Relaxed surfaces of ZrGe3 (Cmcm)

Miller indices refer to the conventional cell with roughly a = 3.9 Å, b = 19.8 Å, c = 3.9 Å. A slab's termination, or an adsorbate's site, needn't be the most stable one. Unless it was free, the lattice is the bulk crystal's, which may come from another functional.

A (010) slab with H added as an adsorbate (Ge12HZr4), relaxed in r2SCAN with the first 8 atoms held:
17
Lattice="3.8421 3.8667 0 -3.8421 3.8667 0 0 0 22.4289" pbc="T T F"
Ge -2.882 3.867 6.075
Ge 0.961 3.867 6.075
Ge -0.961 1.933 6.285
Ge -0.961 5.8 6.285
Zr 0.961 1.933 8.481
Zr 0.961 5.8 8.481
Ge -0.961 3.867 9
Ge 2.882 3.867 9
Ge -2.907 3.867 10.867
Ge 0.987 3.867 10.867
Zr -0.961 1.964 11.508
Zr -0.961 5.77 11.508
Ge 0.967 1.94 13.576
Ge 0.967 5.794 13.576
Ge -0.945 3.867 13.693
Ge 2.889 3.867 13.914
H -0.97 3.867 15.227

A (010) slab with H added as an adsorbate (Ge12HZr4), relaxed in r2SCAN with the first 8 atoms held:
17
Lattice="3.8421 3.8667 0 -3.8421 3.8667 0 0 0 22.4289" pbc="T T F"
Ge -2.882 3.867 6.075
Ge 0.961 3.867 6.075
Ge -0.961 1.933 6.285
Ge -0.961 5.8 6.285
Zr 0.961 1.933 8.481
Zr 0.961 5.8 8.481
Ge -0.961 3.867 9
Ge 2.882 3.867 9
Ge -2.826 3.867 10.843
Ge 0.903 3.867 10.844
Zr -0.962 1.871 11.531
Zr -0.962 5.863 11.531
H 2.89 3.867 12.454
Ge 0.961 1.935 13.743
Ge 0.961 5.798 13.743
Ge -0.96 3.867 13.815
Ge 2.883 3.867 14.239
